Relaxed point defects in AgCd2AlO4 (I-42m)

Each is one defect in a periodic cell, named by the atoms that it adds and removes. Nearby atoms may have rearranged, and its site needn't be the most stable one. Unless it was free, the lattice is the bulk crystal's, which may come from another functional.

O in place of one Cd atom (Ag8Al8Cd15O33, charge -4), loosely relaxed in r2SCAN:
64
Lattice="-10.2303 0 0 0 -10.2303 0 -5.1152 -5.1152 8.7569" pbc="T T T"
Al -7.785 -7.708 0.034
Ag -10.351 -5.366 0.228
Ag -10.066 -10.173 0.33
O -1.567 -8.898 0.314
O -1.477 -3.612 0.904
O -6.764 -8.771 1.011
O -8.824 -6.71 1.013
O -3.517 -6.654 0.997
O -6.574 -3.51 0.953
O -3.443 -1.464 0.959
O -8.578 -1.435 1
Cd -7.696 -5.124 1.939
Cd -2.332 -9.977 2.124
Cd -5.148 -7.68 2.056
Cd -10.124 -2.619 2.121
Cd -5.02 -2.446 2.095
Cd -2.462 -5.146 2.191
Cd -7.724 -10.171 2.441
O -4.257 -9.361 3.05
O -11.142 -11.364 3.259
O -6.102 -6.049 3.261
O -9.124 -4.143 3.295
O -4.093 -4.053 3.323
O -6.161 -11.384 3.433
O -11.394 -5.933 3.629
O -11.586 -8.933 3.807
O -8.86 -9.175 3.98
Ag -7.733 -7.365 3.964
Ag -2.503 -2.519 4.099
Al -5.072 -10.277 4.285
Al -5.095 -5.082 4.336
Al -10.35 -10.129 4.362
Al -10.2 -4.983 4.423
Ag -12.886 -7.594 4.555
Ag -7.606 -2.76 4.577
O -9.155 -11.498 5.019
O -4.01 -11.272 5.308
O -6.006 -9.227 5.325
O -4.064 -6.135 5.321
O -11.187 -3.867 5.398
O -9.183 -5.964 5.497
O -6.066 -4.153 5.461
Cd -7.856 -10.098 6.14
O -10.758 -9.804 6.125
Cd -10.233 -7.694 6.278
Cd -12.691 -5.034 6.434
Cd -10.363 -12.427 6.539
Cd -5.096 -7.716 6.542
Cd -5.155 -12.684 6.604
Cd -12.841 -10.16 6.577
Cd -7.666 -5.001 6.822
O -6.834 -11.615 7.52
O -13.8 -13.791 7.622
O -8.614 -8.593 7.629
O -11.716 -6.62 7.641
O -8.959 -13.653 7.699
O -6.526 -6.624 7.729
O -13.819 -8.651 7.844
O -11.854 -11.687 7.954
Al -7.732 -12.721 8.565
Ag -10.075 -10.164 8.585
Al -12.715 -7.593 8.714
Al -7.593 -7.643 8.685
Ag -10.223 -5.113 8.706

O in place of one Cd atom (Ag8Al8Cd15O33, charge -3, atomic moments summing to 0.9 μB), relaxed in r2SCAN:
64
Lattice="-10.2303 0 0 0 -10.2303 0 -5.1152 -5.1152 8.7569" pbc="T T T"
Al -7.636 -2.46 0.016
O -1.555 -8.994 0.06
Al -7.736 -7.704 0.055
Ag -0.148 -5.297 0.167
Ag -10.046 -10.195 0.355
O -8.818 -6.632 0.898
O -3.516 -1.473 0.916
O -1.49 -3.591 0.984
O -6.624 -3.514 0.999
O -6.757 -8.743 1.1
O -3.394 -6.781 1.12
O -8.599 -1.422 1.091
Cd -2.37 -10.082 1.947
Cd -7.732 -5.136 2.002
Cd -5.098 -7.739 2.093
Cd -5.042 -2.486 2.108
Cd -2.419 -5.16 2.205
Cd -10.151 -2.591 2.239
Cd -7.72 -10.146 2.516
O -11.328 -8.819 3.212
O -6.082 -6.062 3.225
O -11.262 -11.346 3.313
O -9.194 -4.191 3.344
O -4.065 -4.08 3.298
O -6.039 -11.27 3.394
O -4.008 -9.213 3.354
O -11.461 -6.003 3.792
Ag -7.657 -7.345 4.026
O -8.821 -9.118 4.078
Ag -2.533 -7.661 4.115
Ag -2.569 -2.529 4.13
Al -10.386 -10.031 4.244
Al -5.075 -5.106 4.306
Al -4.995 -10.257 4.389
Al -10.211 -5.03 4.515
Ag -7.605 -2.699 4.608
O -9.201 -11.431 4.963
O -4.014 -6.219 5.206
O -4.017 -11.31 5.423
O -5.984 -9.216 5.377
O -6.062 -4.149 5.406
O -11.226 -3.894 5.413
O -9.177 -5.982 5.581
O -11.061 -9.588 5.849
Cd -7.843 -10.092 6.124
Cd -10.374 -12.428 6.443
Cd -10.203 -7.688 6.421
Cd -12.751 -5.082 6.404
Cd -5.082 -7.653 6.533
Cd -5.17 -12.752 6.697
Cd -12.906 -10.241 6.773
Cd -7.629 -4.985 6.849
O -6.859 -11.598 7.513
O -13.735 -13.801 7.646
O -9.006 -13.608 7.687
O -8.676 -8.722 7.737
O -6.6 -6.709 7.705
O -11.755 -6.613 7.686
O -13.845 -8.602 7.859
O -11.737 -11.708 7.997
Al -7.729 -12.735 8.543
Ag -10.298 -5.03 8.542
Ag -10.118 -10.218 8.569
Al -7.63 -7.693 8.712

O in place of one Cd atom (Ag8Al8Cd15O33, charge +1, atomic moments summing to 1 μB), relaxed in r2SCAN:
64
Lattice="-10.2303 0 0 0 -10.2303 0 -5.1152 -5.1152 8.7569" pbc="T T T"
Al -2.548 -7.569 0.086
Ag -10.199 -5.192 0.233
O -6.666 -8.741 0.925
O -8.767 -6.648 0.861
O -1.424 -3.592 0.908
O -6.643 -3.593 0.972
O -3.588 -1.601 0.989
O -8.661 -1.49 0.986
O -3.571 -6.538 1.051
O -1.741 -8.713 1.288
Cd -5.169 -7.667 2.032
Cd -7.728 -5.166 2.062
Cd -7.715 -10.19 2.215
Cd -2.527 -4.963 2.182
Cd -5.174 -2.565 2.195
Cd -10.137 -2.546 2.183
Cd -2.614 -10.511 2.37
O -11.456 -8.112 2.455
O -6.058 -11.156 3.337
O -6.178 -6.159 3.332
O -9.238 -4.174 3.324
O -11.148 -11.297 3.415
O -3.977 -9.072 3.404
O -4.101 -4.047 3.414
O -9.033 -9.194 3.593
Ag -2.64 -7.492 3.848
O -11.704 -5.855 3.925
Ag -7.734 -7.597 3.954
Al -5.109 -5.166 4.324
Al -10.158 -10.233 4.431
Al -5.069 -10.142 4.377
Ag -7.611 -2.62 4.401
Ag -12.705 -12.846 4.507
Al -10.215 -5.061 4.484
O -4.013 -6.336 5.165
O -4.046 -11.224 5.328
O -6.104 -9.112 5.345
O -9.083 -11.336 5.358
O -11.232 -9.289 5.448
O -9.149 -6.148 5.37
O -6.094 -4.178 5.406
O -11.062 -3.926 5.544
Cd -12.723 -5.146 6.347
Cd -5.111 -12.756 6.5
Cd -7.58 -10.219 6.496
Cd -10.213 -7.705 6.482
Cd -12.793 -10.211 6.613
Cd -5.097 -7.662 6.604
Cd -7.692 -5.095 6.598
Cd -10.092 -12.663 6.75
O -13.77 -13.85 7.611
O -8.613 -8.684 7.691
O -11.777 -6.655 7.68
O -6.584 -11.762 7.818
O -11.735 -11.728 7.819
O -13.866 -8.723 7.832
O -6.58 -6.563 7.817
O -8.627 -13.846 7.952
Ag -10.201 -10.132 8.543
Ag -4.966 -5.112 8.477
Ag -10.255 -5.179 8.562
Al -12.822 -12.815 8.699
Al -12.778 -7.656 8.743
Al -7.626 -7.664 8.725

O in place of one Al atom (Ag8Al7Cd16O33, charge +1, atomic moments summing to 1.9 μB), relaxed in r2SCAN:
64
Lattice="-10.2303 0 0 0 -10.2303 0 -5.1152 -5.1152 8.7569" pbc="T T T"
Al -7.76 -7.666 0.041
Al -2.54 -7.644 0.04
Ag -10.261 -10.155 0.201
O -1.544 -3.632 0.894
O -6.676 -8.729 0.962
O -3.597 -6.6 0.994
O -6.607 -3.546 1.019
O -8.617 -1.449 0.95
O -1.502 -8.617 1.124
O -8.81 -6.734 1.114
O -3.457 -1.493 1.092
Cd -10.147 -2.664 1.933
Cd -5.103 -7.72 2.088
Cd -7.682 -5.132 2.064
Cd -2.543 -5.092 2.195
Cd -5.06 -2.504 2.18
Cd -7.753 -10.155 2.3
Cd -2.433 -10.221 2.361
Cd -10.227 -7.795 2.548
O -6.047 -6.051 3.288
O -9.223 -4.104 3.309
O -6.153 -11.24 3.411
O -4.066 -9.17 3.396
O -4.034 -4.016 3.402
O -11.335 -6.135 3.497
O -11.103 -11.6 3.572
O -8.829 -8.959 3.812
Ag -7.63 -2.631 4.025
Ag -7.434 -7.479 4.118
O -10.239 -10.806 4.401
Al -5.112 -10.2 4.393
Al -10.227 -5.077 4.395
Al -5.122 -5.008 4.366
Ag -2.81 -7.488 4.569
Ag -12.842 -12.847 4.656
O -11.649 -8.938 4.991
O -9.343 -11.618 5.17
O -9.122 -6.124 5.294
O -6.204 -4.013 5.33
O -4.08 -11.223 5.392
O -6.154 -9.156 5.366
O -4.187 -6.049 5.441
O -11.228 -4.09 5.461
Cd -10.225 -7.794 6.213
Cd -7.811 -10.203 6.351
Cd -12.705 -10.156 6.488
Cd -5.167 -12.748 6.564
Cd -7.665 -5.095 6.569
Cd -5.133 -7.691 6.652
Cd -12.791 -5.111 6.652
Cd -10.319 -12.879 6.828
O -8.73 -8.629 7.634
O -11.68 -6.726 7.636
O -13.872 -13.793 7.748
O -6.783 -11.72 7.651
O -11.845 -11.682 7.832
O -13.809 -8.72 7.819
O -6.621 -6.589 7.791
O -8.69 -13.867 7.879
Ag -5.114 -10.369 8.671
Ag -10.175 -10.155 8.707
Al -12.716 -7.654 8.72
Al -7.692 -7.65 8.713
Ag -10.226 -5.257 8.672

O in place of one Al atom (Ag8Al7Cd16O33, charge -1), loosely relaxed in r2SCAN:
64
Lattice="-10.2303 0 0 0 -10.2303 0 -5.1152 -5.1152 8.7569" pbc="T T T"
Al -7.787 -7.666 0.023
Al -2.525 -7.651 0.046
Ag -10.274 -10.151 0.223
O -6.669 -8.736 0.893
O -1.514 -3.65 0.895
O -8.628 -1.462 0.928
O -3.62 -6.614 0.968
O -6.621 -3.59 1.03
O -1.461 -8.59 1.141
O -8.85 -6.773 1.103
O -3.404 -1.513 1.088
Cd -10.155 -2.639 1.989
Cd -5.121 -7.724 2.11
Cd -7.745 -5.17 2.066
Cd -5.05 -2.514 2.123
Cd -2.526 -5.141 2.177
Cd -7.739 -10.148 2.29
Cd -2.39 -10.197 2.41
Cd -10.205 -7.86 2.71
O -6.038 -6.002 3.243
O -4.115 -9.241 3.297
O -9.205 -4.081 3.331
O -4.046 -4.041 3.347
O -6.129 -11.27 3.362
O -11.25 -6.071 3.416
O -11.19 -11.639 3.573
O -8.763 -9.053 3.867
Ag -7.364 -7.476 4.049
Ag -7.638 -2.582 4.009
Al -5.146 -4.973 4.348
Al -5.079 -10.254 4.357
Al -10.215 -5.056 4.405
O -10.489 -10.929 4.656
Ag -12.861 -2.744 4.68
Ag -2.879 -7.374 4.758
O -11.647 -8.823 4.927
O -9.402 -11.728 5.242
O -4.008 -11.274 5.324
O -6.215 -3.961 5.311
O -9.156 -6.07 5.379
O -6.068 -9.306 5.452
O -4.285 -5.967 5.513
O -11.235 -4.107 5.497
Cd -7.91 -10.2 6.156
Cd -10.232 -7.781 6.209
Cd -12.635 -10.136 6.373
Cd -5.17 -12.702 6.562
Cd -5.118 -7.755 6.629
Cd -7.613 -5.11 6.563
Cd -12.787 -5.148 6.694
Cd -10.312 -12.939 6.913
O -6.837 -11.727 7.611
O -8.71 -8.649 7.624
O -13.887 -13.796 7.725
O -11.667 -6.742 7.699
O -11.868 -11.676 7.818
O -13.783 -8.779 7.818
O -6.586 -6.624 7.775
O -8.652 -13.924 7.92
Ag -5.141 -10.391 8.597
Ag -10.203 -10.16 8.568
Al -12.726 -7.695 8.734
Al -7.657 -7.68 8.702
Ag -10.195 -5.296 8.74

O in place of one Al atom (Ag8Al7Cd16O33, charge +2, atomic moments summing to 0.9 μB), loosely relaxed in r2SCAN:
64
Lattice="-10.2303 0 0 0 -10.2303 0 -5.1152 -5.1152 8.7569" pbc="T T T"
Al -7.765 -7.664 0.04
Al -2.536 -7.641 0.035
Ag -10.26 -10.151 0.231
O -1.557 -3.635 0.882
O -8.614 -1.439 0.947
O -6.669 -8.721 0.953
O -3.595 -6.588 0.976
O -6.604 -3.54 1.014
O -1.492 -8.609 1.121
O -8.802 -6.737 1.131
O -3.465 -1.49 1.098
Cd -10.13 -2.7 1.886
Cd -5.11 -7.689 2.08
Cd -7.662 -5.128 2.071
Cd -2.548 -5.092 2.192
Cd -5.072 -2.501 2.194
Cd -2.464 -10.193 2.337
Cd -7.745 -10.132 2.297
Cd -10.217 -7.793 2.554
O -6.07 -6.071 3.321
O -9.226 -4.103 3.297
O -6.166 -11.228 3.414
O -4.062 -9.124 3.417
O -4.03 -4.008 3.415
O -11.361 -6.152 3.523
O -11.093 -11.639 3.597
O -8.829 -8.957 3.862
Ag -7.638 -2.629 4.078
Ag -7.447 -7.491 4.214
O -10.236 -10.868 4.4
Al -5.118 -10.181 4.381
Al -10.226 -5.082 4.379
Al -5.12 -5.013 4.364
Ag -2.792 -7.503 4.563
Ag -12.832 -12.852 4.666
O -11.644 -8.962 4.923
O -9.353 -11.65 5.158
O -9.09 -6.149 5.241
O -6.172 -9.109 5.329
O -6.206 -4.009 5.319
O -4.074 -11.218 5.362
O -4.167 -6.064 5.416
O -11.224 -4.091 5.451
Cd -10.241 -7.803 6.197
Cd -7.774 -10.184 6.403
Cd -12.714 -10.143 6.481
Cd -5.155 -12.748 6.556
Cd -7.663 -5.091 6.57
Cd -5.127 -7.669 6.664
Cd -12.801 -5.111 6.656
Cd -10.34 -12.915 6.87
O -6.777 -11.729 7.636
O -8.736 -8.609 7.622
O -11.68 -6.734 7.612
O -13.872 -13.791 7.743
O -11.852 -11.675 7.826
O -13.811 -8.714 7.812
O -6.621 -6.577 7.788
O -8.687 -13.874 7.88
Ag -5.103 -10.385 8.724
Ag -10.184 -10.15 8.672
Al -12.713 -7.648 8.715
Al -7.696 -7.637 8.709
Ag -10.226 -5.279 8.679

Ag in place of one O atom (Ag9Al8Cd16O31, charge +1), loosely relaxed in r2SCAN:
64
Lattice="-10.2303 0 0 0 -10.2303 0 -5.1152 -5.1152 8.7569" pbc="T T T"
Ag -10.167 -0.087 0.038
Ag -5.175 -10.202 0.129
Al -7.665 -2.478 0.185
O -3.574 -6.671 0.847
O -1.594 -8.795 0.851
O -8.723 -6.618 0.906
O -6.775 -8.798 1.049
O -1.54 -3.572 0.963
O -3.659 -1.544 0.967
O -6.584 -3.54 1.074
O -8.664 -1.463 1.225
Cd -5.079 -7.754 1.943
Cd -10.35 -7.648 1.865
Cd -2.636 -10.226 2.127
Cd -7.706 -5.119 2.117
Cd -2.617 -5.125 2.072
Cd -10.256 -2.624 2.197
Cd -5.138 -2.48 2.308
Cd -7.924 -10.037 2.521
O -6.004 -6.063 3.14
O -11.265 -11.193 3.276
O -11.281 -6.181 3.251
O -4.124 -9.184 3.389
O -9.206 -4.15 3.403
O -4.006 -4.04 3.381
O -6.204 -11.166 3.483
Ag -2.547 -7.676 4.136
Ag -9.064 -8.167 4.184
Ag -7.685 -2.574 4.193
Al -10.291 -5.189 4.327
Al -5.063 -5.098 4.299
Ag -12.698 -2.55 4.286
Ag -6.487 -7.67 4.41
Al -10.426 -10.348 4.52
Al -5.047 -10.255 4.455
O -9.321 -6.286 5.341
O -4.118 -6.202 5.317
O -11.309 -4.169 5.328
O -6.173 -4.142 5.276
O -9.27 -11.318 5.372
O -3.969 -11.311 5.358
O -11.353 -9.224 5.477
O -5.941 -9.303 5.669
Cd -5.118 -12.848 6.446
Cd -7.713 -5.201 6.419
Cd -10.292 -12.895 6.54
Cd -7.737 -10.258 6.528
Cd -12.856 -5.127 6.524
Cd -12.87 -10.247 6.756
Cd -10.37 -7.681 6.781
Cd -4.975 -7.564 6.825
O -6.661 -11.833 7.637
O -8.742 -13.927 7.655
O -13.876 -13.843 7.734
O -8.712 -8.714 7.737
O -11.736 -11.835 7.802
O -11.868 -6.575 7.835
O -6.689 -6.603 7.76
O -13.815 -8.698 8.015
Ag -5.235 -10.274 8.549
Al -7.71 -12.863 8.604
Al -12.829 -12.853 8.746
Ag -10.293 -10.203 8.671
Al -7.705 -7.663 8.74

Ag in place of one O atom (Ag9Al8Cd16O31, charge +3), loosely relaxed in r2SCAN:
64
Lattice="-10.2303 0 0 0 -10.2303 0 -5.1152 -5.1152 8.7569" pbc="T T T"
Ag -5.209 -5.161 0.037
Al -7.645 -2.45 0.004
Al -2.547 -2.501 0.11
Ag -5.083 -10.177 0.278
O -8.511 -6.256 0.524
Ag -10.239 -10.194 0.575
O -3.665 -6.697 0.904
O -6.605 -3.517 0.944
O -6.679 -8.53 0.978
O -8.741 -1.507 1.045
O -1.593 -8.756 1.054
Cd -10.361 -7.11 1.08
O -1.581 -3.575 1.144
O -3.579 -1.475 1.11
Cd -7.559 -10.183 2.016
Cd -2.661 -5.184 2.165
Cd -7.563 -5.102 2.154
Cd -5.131 -2.532 2.249
Cd -5.108 -7.653 2.251
Cd -10.208 -2.606 2.326
Cd -2.565 -10.25 2.398
O -11.124 -6.283 3.07
O -6.225 -11.181 3.387
O -6.215 -6.212 3.444
O -9.126 -4.167 3.377
O -4.131 -4.121 3.356
O -11.198 -11.286 3.515
O -4.105 -9.158 3.478
Ag -10.059 -8.322 3.551
Al -10.206 -5.266 4.217
Ag -2.559 -7.562 4.28
Ag -7.603 -2.596 4.326
Al -5.164 -10.208 4.417
Al -5.149 -5.146 4.365
Ag -12.889 -12.899 4.571
Ag -7.608 -7.732 4.714
Al -10.447 -10.631 4.905
O -9.233 -6.368 5.24
O -11.309 -4.286 5.183
O -4.072 -6.159 5.327
O -4.112 -11.279 5.361
O -6.189 -4.147 5.374
O -9.061 -11.376 5.548
O -11.174 -9.181 5.482
O -6.187 -9.215 5.463
Cd -10.15 -13.156 6.448
Cd -5.153 -12.853 6.514
Cd -7.641 -5.276 6.541
Cd -5.164 -7.56 6.569
Cd -12.873 -5.077 6.574
Cd -12.913 -10.232 6.668
Cd -7.62 -10.264 6.822
Cd -10.263 -7.618 6.826
O -11.625 -11.853 7.404
O -13.717 -8.509 7.628
O -8.686 -14.014 7.735
O -13.869 -13.788 7.81
O -8.664 -8.654 7.844
O -6.578 -11.874 7.911
O -6.573 -6.589 7.923
O -11.743 -6.439 7.865
Al -12.693 -12.697 8.547
Al -7.772 -12.916 8.732
Ag -15.311 -9.631 8.754

Ag in place of one Cd atom (Ag9Al8Cd15O32, charge -1), relaxed in r2SCAN:
64
Lattice="-10.2303 0 0 0 -10.2303 0 -5.1152 -5.1152 8.7569" pbc="T T T"
Ag -10.159 -10.152 0.222
Ag -10.318 -5.176 0.243
O -1.551 -8.766 0.893
O -8.671 -6.545 0.85
O -6.647 -8.67 1.029
O -3.591 -6.655 1.024
O -6.641 -3.575 0.981
O -1.556 -3.599 1.003
O -8.68 -1.51 0.998
O -3.587 -1.536 0.99
Cd -2.525 -10.241 2.143
Cd -7.696 -5.1 2.14
Cd -7.658 -10.209 2.214
Ag -10.199 -7.655 2.194
Cd -5.112 -7.668 2.212
Cd -2.579 -5.131 2.225
Cd -10.228 -2.553 2.171
Cd -5.117 -2.557 2.165
O -11.242 -11.26 3.373
O -6.116 -11.26 3.379
O -4.053 -9.223 3.394
O -6.18 -6.12 3.394
O -9.224 -4.093 3.363
O -4.12 -4.079 3.384
O -9.11 -9.245 3.517
O -11.358 -6.104 3.528
Ag -2.483 -7.754 4.063
Ag -7.754 -7.593 4.078
Ag -12.809 -12.768 4.428
Al -10.224 -10.254 4.408
Al -5.1 -10.238 4.394
Al -10.24 -5.091 4.407
Al -5.141 -5.098 4.397
Ag -7.656 -2.579 4.393
O -9.184 -11.312 5.367
O -4.087 -11.269 5.405
O -11.257 -9.266 5.431
O -6.122 -9.182 5.352
O -4.116 -6.153 5.354
O -9.203 -6.076 5.434
O -6.155 -4.068 5.406
O -11.27 -4.03 5.371
Cd -7.659 -10.201 6.488
Cd -10.234 -7.67 6.485
Cd -12.799 -5.145 6.484
Cd -10.213 -12.794 6.57
Cd -5.117 -12.787 6.643
Cd -12.82 -10.22 6.63
Cd -5.114 -7.672 6.556
Cd -7.641 -5.124 6.633
O -13.747 -13.817 7.708
O -6.712 -11.758 7.712
O -8.702 -8.695 7.733
O -11.757 -6.641 7.734
O -8.744 -13.836 7.793
O -11.704 -11.748 7.767
O -13.842 -8.686 7.785
O -6.613 -6.656 7.791
Ag -10.197 -10.219 8.563
Ag -10.267 -5.125 8.611
Al -12.764 -12.777 8.737
Al -12.784 -7.662 8.743
Al -7.679 -7.676 8.747
Al -7.693 -12.787 8.754

Ag in place of one Al atom (Ag9Al7Cd16O32, charge -2), loosely relaxed in r2SCAN:
64
Lattice="-10.2303 0 0 0 -10.2303 0 -5.1152 -5.1152 8.7569" pbc="T T T"
Ag -10.14 -5.099 0.028
Al -2.533 -2.481 0.004
Ag -5.117 -0.089 0.026
Ag -10.295 -10.165 0.119
Al -2.559 -7.673 0.084
O -6.657 -8.736 0.901
O -6.613 -3.62 0.943
O -1.487 -3.567 0.916
O -8.684 -1.555 0.879
O -8.754 -6.708 1.032
O -3.635 -6.597 0.984
O -3.515 -1.471 1.049
O -1.563 -8.673 1.136
Cd -5.174 -7.688 2.114
Cd -7.675 -5.15 2.117
Cd -2.543 -5.061 2.113
Cd -5.085 -2.553 2.114
Cd -7.743 -10.248 2.154
Cd -10.211 -2.48 2.177
Cd -2.472 -10.228 2.417
Cd -10.226 -7.755 2.397
O -6.117 -11.232 3.282
O -11.273 -6.072 3.349
O -6.136 -6.128 3.344
O -9.221 -4.115 3.289
O -4.115 -4.104 3.336
O -4.161 -9.18 3.359
O -8.98 -9.116 3.443
O -11.348 -11.479 3.471
Ag -7.582 -2.644 3.985
Ag -2.821 -7.401 4.198
Al -5.159 -10.228 4.361
Ag -7.602 -7.643 4.392
Al -10.232 -5.077 4.36
Al -5.155 -5.083 4.362
Ag -2.602 -2.645 4.357
Ag -10.152 -10.291 5.085
O -11.623 -8.826 5.155
O -6.182 -4.051 5.344
O -4.157 -11.287 5.351
O -6.132 -9.225 5.433
O -9.177 -6.079 5.354
O -11.236 -4.101 5.427
O -8.727 -11.719 5.549
O -4.179 -6.052 5.459
Cd -12.748 -10.255 6.386
Cd -10.206 -7.712 6.407
Cd -5.185 -12.772 6.58
Cd -5.111 -7.687 6.607
Cd -12.771 -5.119 6.604
Cd -7.688 -5.049 6.579
Cd -10.24 -12.815 6.661
Cd -7.642 -10.213 6.685
O -13.877 -13.837 7.738
O -11.853 -11.761 7.747
O -13.772 -8.753 7.694
O -11.71 -6.683 7.706
O -6.626 -6.586 7.742
O -8.704 -8.607 7.775
O -8.699 -13.862 7.892
O -6.594 -11.762 7.903
Ag -10.243 -10.232 8.551
Al -12.859 -12.809 8.746
Al -12.75 -7.715 8.681

Ag in place of one Al atom (Ag9Al7Cd16O32, charge -1, atomic moments summing to 0.9 μB), relaxed in r2SCAN:
64
Lattice="-10.2303 0 0 0 -10.2303 0 -5.1152 -5.1152 8.7569" pbc="T T T"
Al -7.695 -7.715 0.002
Al -2.561 -7.674 0.018
Ag -0.03 -5.114 0
Al -2.514 -2.536 0.002
Ag -10.203 -10.254 0.071
Al -7.701 -2.535 0.068
O -3.616 -6.609 0.947
O -6.611 -3.613 0.947
O -6.694 -8.735 1.026
O -1.542 -8.706 1.027
O -8.735 -6.676 0.97
O -1.49 -3.543 1.018
O -3.563 -1.488 0.952
O -8.705 -1.541 1.125
Cd -5.135 -7.666 2.11
Cd -7.674 -5.139 2.093
Cd -2.552 -5.105 2.111
Cd -5.098 -2.541 2.089
Cd -10.21 -7.742 2.247
Cd -2.503 -10.254 2.257
Cd -7.745 -10.206 2.345
Cd -10.252 -2.498 2.358
O -6.088 -11.256 3.341
O -4.119 -9.193 3.342
O -11.255 -6.124 3.34
O -6.127 -6.117 3.323
O -9.19 -4.154 3.348
O -4.128 -4.115 3.336
O -9.062 -9.011 3.545
O -11.444 -11.393 3.562
Ag -2.656 -7.573 3.993
Ag -7.486 -2.739 4.086
Ag -2.681 -2.647 4.057
Al -5.103 -10.228 4.374
Ag -7.567 -7.551 4.355
Al -10.229 -5.135 4.376
Al -5.122 -5.129 4.369
Ag -10.247 -10.16 5.047
O -8.826 -11.618 5.3
O -4.108 -11.249 5.404
O -6.113 -9.2 5.386
O -9.211 -6.125 5.421
O -4.089 -6.149 5.355
O -11.261 -4.12 5.371
O -6.113 -4.124 5.413
O -11.678 -8.764 5.481
Cd -10.218 -12.821 6.496
Cd -7.625 -10.261 6.536
Cd -12.793 -5.129 6.535
Cd -5.109 -12.788 6.568
Cd -12.862 -10.215 6.608
Cd -5.08 -7.67 6.561
Cd -10.257 -7.587 6.65
Cd -7.671 -5.103 6.595
O -13.831 -13.853 7.753
O -8.709 -13.824 7.791
O -11.762 -11.794 7.766
O -6.618 -11.774 7.8
O -8.665 -8.702 7.769
O -6.608 -6.632 7.75
O -13.87 -8.679 7.86
O -11.805 -6.573 7.866
Ag -10.222 -10.242 8.337
Ag -10.243 -15.3 8.725

Cd in place of one O atom (Ag8Al8Cd17O31, charge +2), loosely relaxed in r2SCAN:
64
Lattice="-10.2303 0 0 0 -10.2303 0 -5.1152 -5.1152 8.7569" pbc="T T T"
Al -7.633 -2.485 0.135
Ag -10.245 -0.12 0.125
Ag -5.062 -10.298 0.189
Al -7.661 -7.796 0.16
O -1.665 -8.815 0.825
O -3.638 -6.718 0.87
O -1.548 -3.65 0.933
O -6.637 -8.927 1.046
O -3.565 -1.551 1.045
Cd -10.617 -7.123 1.149
O -6.566 -3.534 1.055
O -8.657 -1.479 1.164
O -8.527 -6.904 1.437
Cd -5.092 -7.769 2.103
Cd -2.682 -5.142 2.089
Cd -10.273 -2.624 2.128
Cd -2.598 -10.194 2.231
Cd -7.633 -5.044 2.179
Cd -5.128 -2.465 2.3
Cd -7.831 -10.145 2.5
O -11.17 -6.239 3.15
O -11.246 -11.259 3.31
O -6.045 -6.121 3.276
O -9.22 -4.091 3.379
O -4.038 -4.051 3.374
O -4.097 -9.184 3.498
O -6.166 -11.206 3.558
Cd -9.303 -7.94 3.555
Ag -2.522 -7.615 4.124
Ag -7.682 -2.591 4.245
Al -10.291 -5.158 4.273
Al -5.051 -5.113 4.342
Ag -12.742 -2.567 4.393
Al -10.366 -10.395 4.508
Al -5.04 -10.259 4.533
Ag -6.768 -7.728 4.514
O -9.269 -6.33 5.166
O -4.014 -6.146 5.334
O -11.335 -4.223 5.321
O -6.148 -4.15 5.333
O -9.254 -11.346 5.424
O -3.955 -11.301 5.45
O -11.252 -9.181 5.378
O -5.975 -9.333 5.738
Cd -7.737 -5.23 6.389
Cd -10.417 -12.881 6.55
Cd -5.101 -12.868 6.473
Cd -7.776 -10.277 6.6
Cd -12.731 -10.221 6.705
Cd -10.309 -7.624 6.681
Cd -4.95 -7.499 6.735
Cd -12.867 -5.055 6.662
O -8.799 -13.926 7.538
O -6.703 -6.646 7.715
O -6.632 -11.841 7.789
O -8.751 -8.699 7.759
O -11.817 -6.589 7.799
O -13.921 -13.784 7.898
O -11.795 -11.827 7.921
O -13.775 -8.688 7.926
Ag -5.256 -10.044 8.261
Al -7.84 -12.925 8.584
Ag -10.28 -10.213 8.631
Al -7.697 -7.679 8.746

Cd in place of one O atom (Ag8Al8Cd17O31, charge +4), loosely relaxed in r2SCAN:
64
Lattice="-10.2303 0 0 0 -10.2303 0 -5.1152 -5.1152 8.7569" pbc="T T T"
Al -7.725 -7.714 0.046
Al -2.477 -7.692 0.059
Al -7.694 -2.474 0.066
Ag -5.125 -5.14 0.184
O -3.539 -6.65 0.999
O -8.706 -6.634 1.026
O -1.516 -3.557 0.979
O -6.646 -3.546 0.99
O -3.552 -1.513 0.978
O -6.671 -8.68 1.068
O -1.413 -8.622 1.161
O -8.615 -1.423 1.183
Cd -9.829 -9.839 1.291
Cd -6.988 -10.453 2.096
Cd -10.456 -6.998 2.084
Cd -2.65 -10.21 2.185
Cd -5.1 -7.605 2.208
Cd -7.6 -5.113 2.199
Cd -2.682 -4.991 2.167
Cd -10.222 -2.654 2.194
Cd -4.981 -2.692 2.152
O -10.883 -10.877 3.013
O -4.176 -9.239 3.347
O -9.242 -4.192 3.342
O -6.129 -6.133 3.434
O -6.004 -11.539 3.57
O -11.534 -6.025 3.572
O -4.022 -4.023 3.571
Ag -7.739 -2.676 4.338
Al -5.073 -10.302 4.416
Al -10.305 -5.082 4.416
Al -5.111 -5.103 4.437
Ag -2.674 -7.743 4.475
Al -10.507 -10.507 4.643
Ag -7.625 -7.623 4.628
Ag -12.748 -12.75 4.76
O -6.258 -9.306 5.279
O -9.307 -6.262 5.286
O -9.238 -11.345 5.417
O -3.938 -11.186 5.445
O -11.34 -9.242 5.432
O -11.185 -3.944 5.441
O -4.103 -6.149 5.46
O -6.16 -4.099 5.456
Cd -5.12 -7.844 6.431
Cd -7.845 -5.112 6.427
Cd -5.108 -12.717 6.491
Cd -12.716 -5.1 6.498
Cd -7.729 -10.273 6.631
Cd -10.274 -7.723 6.648
Cd -10.145 -12.807 6.847
Cd -12.81 -10.15 6.865
O -6.736 -6.736 7.547
Ag -5.236 -5.217 7.587
O -11.801 -11.81 7.819
O -6.602 -11.784 7.779
O -8.749 -8.752 7.809
O -11.783 -6.587 7.797
O -13.915 -13.916 7.88
O -8.61 -13.92 7.911
O -13.917 -8.598 7.905
Ag -5.21 -10.175 8.548
Ag -10.178 -5.201 8.555
Al -7.674 -7.672 8.716
